Relaxed crystal structures

K2RhF6 (P-3m1), relaxed in r2SCAN:
{"group": "P-3m1", "cell": {"a": 5.716, "c": 4.608}, "sites": [["Rh", "1a", 0, 0, 0], ["K", "2d", "1/3", "2/3", 0.7141], ["F", "6i", 0.1619, 0.8381, 0.2292]]}

RhF7 (Imm2), relaxed in r2SCAN:
{"group": "Imm2", "cell": {"a": 6.297, "b": 6.232, "c": 5.967}, "sites": [["Rh", "2a", 0, 0, 0], ["F", "2a", 0, 0, 0.3142], ["F", "4c", 0.2907, 0, -0.0014], ["F", "4d", 0, 0.2861, 0.0974], ["F", "4d", 0, 0.1772, 0.7459]]}
